Relaxed structures: CsBe4P3

A uniaxial stress strained CsBe4P3 along [100]. Positive strain is tensile. Indices refer to the conventional cell of the ordered crystal (P4/mmm). The atoms and the rest of the lattice relaxed, so that the only stress is the imposed one.

CsBe4P3 (P4/mmm), relaxed in GAM (VASP):
{"group": "P4/mmm", "cell": {"a": 3.635, "c": 10.227}, "sites": [["Be", "4i", 0, 0.5, 0.3668], ["Cs", "1a", 0, 0, 0], ["P", "1b", 0, 0, 0.5], ["P", "2h", 0.5, 0.5, 0.2531]]}

CsBe4P3 (P4/mmm), relaxed in LAK (VASP):
{"group": "P4/mmm", "cell": {"a": 3.683, "c": 10.23}, "sites": [["Be", "4i", 0, 0.5, 0.3631], ["Cs", "1a", 0, 0, 0], ["P", "1b", 0, 0, 0.5], ["P", "2h", 0.5, 0.5, 0.252]]}

CsBe4P3 (P4/mmm), -1% uniaxial strain along [100], relaxed in r2SCAN (our DFT code):
{"group": "Pmmm", "cell": {"a": 3.642, "b": 3.679, "c": 10.133}, "sites": [["Be", "2r", 0, 0.5, 0.3619], ["Be", "2s", 0.5, 0, 0.3611], ["Cs", "1a", 0, 0, 0], ["P", "1c", 0, 0, 0.5], ["P", "2t", 0.5, 0.5, 0.2487]]}

CsBe4P3 (P4/mmm), -1% uniaxial strain along [100], relaxed in PBEsol (VASP):
{"group": "Pmmm", "cell": {"a": 3.613, "b": 3.65, "c": 9.97}, "sites": [["Be", "2r", 0, 0.5, 0.3609], ["Be", "2s", 0.5, 0, 0.3599], ["Cs", "1a", 0, 0, 0], ["P", "1c", 0, 0, 0.5], ["P", "2t", 0.5, 0.5, 0.2441]]}

CsBe4P3 (P4/mmm), -1% uniaxial strain along [100], relaxed in GAM (VASP):
{"group": "Pmmm", "cell": {"a": 3.599, "b": 3.634, "c": 10.253}, "sites": [["Be", "2r", 0, 0.5, 0.3674], ["Be", "2s", 0.5, 0, 0.3663], ["Cs", "1a", 0, 0, 0], ["P", "1c", 0, 0, 0.5], ["P", "2t", 0.5, 0.5, 0.2528]]}

CsBe4P3 (P4/mmm), -1% uniaxial strain along [100], relaxed in LAK (VASP):
{"group": "Pmmm", "cell": {"a": 3.646, "b": 3.683, "c": 10.256}, "sites": [["Be", "2r", 0, 0.5, 0.3636], ["Be", "2s", 0.5, 0, 0.3629], ["Cs", "1a", 0, 0, 0], ["P", "1c", 0, 0, 0.5], ["P", "2t", 0.5, 0.5, 0.2519]]}

CsBe4P3 (P4/mmm), +1% uniaxial strain along [100], relaxed in r2SCAN (our DFT code):
{"group": "Pmmm", "cell": {"a": 3.678, "b": 3.716, "c": 10.083}, "sites": [["Be", "2r", 0, 0.5, 0.3617], ["Be", "2s", 0.5, 0, 0.361], ["Cs", "1a", 0, 0, 0], ["P", "1c", 0, 0, 0.5], ["P", "2t", 0.5, 0.5, 0.2493]]}

CsBe4P3 (P4/mmm), +1% uniaxial strain along [100], relaxed in PBEsol (VASP):
{"group": "Pmmm", "cell": {"a": 3.649, "b": 3.686, "c": 9.915}, "sites": [["Be", "2r", 0, 0.5, 0.3608], ["Be", "2s", 0.5, 0, 0.3598], ["Cs", "1a", 0, 0, 0], ["P", "1c", 0, 0, 0.5], ["P", "2t", 0.5, 0.5, 0.2446]]}

CsBe4P3 (P4/mmm), +1% uniaxial strain along [100], relaxed in GAM (VASP):
{"group": "Pmmm", "cell": {"a": 3.636, "b": 3.671, "c": 10.201}, "sites": [["Be", "2r", 0, 0.5, 0.3673], ["Be", "2s", 0.5, 0, 0.3663], ["Cs", "1a", 0, 0, 0], ["P", "1c", 0, 0, 0.5], ["P", "2t", 0.5, 0.5, 0.2534]]}

CsBe4P3 (P4/mmm), +1% uniaxial strain along [100], relaxed in LAK (VASP):
{"group": "Pmmm", "cell": {"a": 3.682, "b": 3.72, "c": 10.204}, "sites": [["Be", "2r", 0, 0.5, 0.3633], ["Be", "2s", 0.5, 0, 0.3627], ["Cs", "1a", 0, 0, 0], ["P", "1c", 0, 0, 0.5], ["P", "2t", 0.5, 0.5, 0.2522]]}

CsBe4P3 (P4/mmm), +2% uniaxial strain along [100], relaxed in r2SCAN (our DFT code):
{"group": "Pmmm", "cell": {"a": 3.678, "b": 3.752, "c": 10.057}, "sites": [["Be", "2r", 0, 0.5, 0.3619], ["Be", "2s", 0.5, 0, 0.3607], ["Cs", "1a", 0, 0, 0], ["P", "1c", 0, 0, 0.5], ["P", "2t", 0.5, 0.5, 0.2495]]}

CsBe4P3 (P4/mmm), +2% uniaxial strain along [100], relaxed in PBEsol (VASP):
{"group": "Pmmm", "cell": {"a": 3.649, "b": 3.723, "c": 9.887}, "sites": [["Be", "2r", 0, 0.5, 0.3612], ["Be", "2s", 0.5, 0, 0.3594], ["Cs", "1a", 0, 0, 0], ["P", "1c", 0, 0, 0.5], ["P", "2t", 0.5, 0.5, 0.245]]}

CsBe4P3 (P4/mmm), +2% uniaxial strain along [100], relaxed in GAM (VASP):
{"group": "Pmmm", "cell": {"a": 3.637, "b": 3.708, "c": 10.175}, "sites": [["Be", "2r", 0, 0.5, 0.3678], ["Be", "2s", 0.5, 0, 0.3658], ["Cs", "1a", 0, 0, 0], ["P", "1c", 0, 0, 0.5], ["P", "2t", 0.5, 0.5, 0.2538]]}

CsBe4P3 (P4/mmm), +2% uniaxial strain along [100], relaxed in LAK (VASP):
{"group": "Pmmm", "cell": {"a": 3.682, "b": 3.757, "c": 10.171}, "sites": [["Be", "2r", 0, 0.5, 0.3634], ["Be", "2s", 0.5, 0, 0.3622], ["Cs", "1a", 0, 0, 0], ["P", "1c", 0, 0, 0.5], ["P", "2t", 0.5, 0.5, 0.2522]]}

CsBe4P3 (P4/mmm), +2% uniaxial strain along [100], other dimensions held, relaxed in r2SCAN (our DFT code):
{"group": "Pmmm", "cell": {"a": 3.679, "b": 3.752, "c": 10.108}, "sites": [["Be", "2r", 0, 0.5, 0.3623], ["Be", "2s", 0.5, 0, 0.3611], ["Cs", "1a", 0, 0, 0], ["P", "1c", 0, 0, 0.5], ["P", "2t", 0.5, 0.5, 0.2503]]}

CsBe4P3 (P4/mmm), +2% uniaxial strain along [100], other dimensions held, relaxed in PBEsol (VASP):
{"group": "Pmmm", "cell": {"a": 3.65, "b": 3.723, "c": 9.943}, "sites": [["Be", "2r", 0, 0.5, 0.3615], ["Be", "2s", 0.5, 0, 0.3598], ["Cs", "1a", 0, 0, 0], ["P", "1c", 0, 0, 0.5], ["P", "2t", 0.5, 0.5, 0.2458]]}

CsBe4P3 (P4/mmm), +2% uniaxial strain along [100], other dimensions held, relaxed in GAM (VASP):
{"group": "Pmmm", "cell": {"a": 3.635, "b": 3.708, "c": 10.228}, "sites": [["Be", "2r", 0, 0.5, 0.3681], ["Be", "2s", 0.5, 0, 0.3661], ["Cs", "1a", 0, 0, 0], ["P", "1c", 0, 0, 0.5], ["P", "2t", 0.5, 0.5, 0.2544]]}

CsBe4P3 (P4/mmm), +2% uniaxial strain along [100], other dimensions held, relaxed in LAK (VASP):
{"group": "Pmmm", "cell": {"a": 3.683, "b": 3.757, "c": 10.229}, "sites": [["Be", "2r", 0, 0.5, 0.3638], ["Be", "2s", 0.5, 0, 0.3627], ["Cs", "1a", 0, 0, 0], ["P", "1c", 0, 0, 0.5], ["P", "2t", 0.5, 0.5, 0.2531]]}
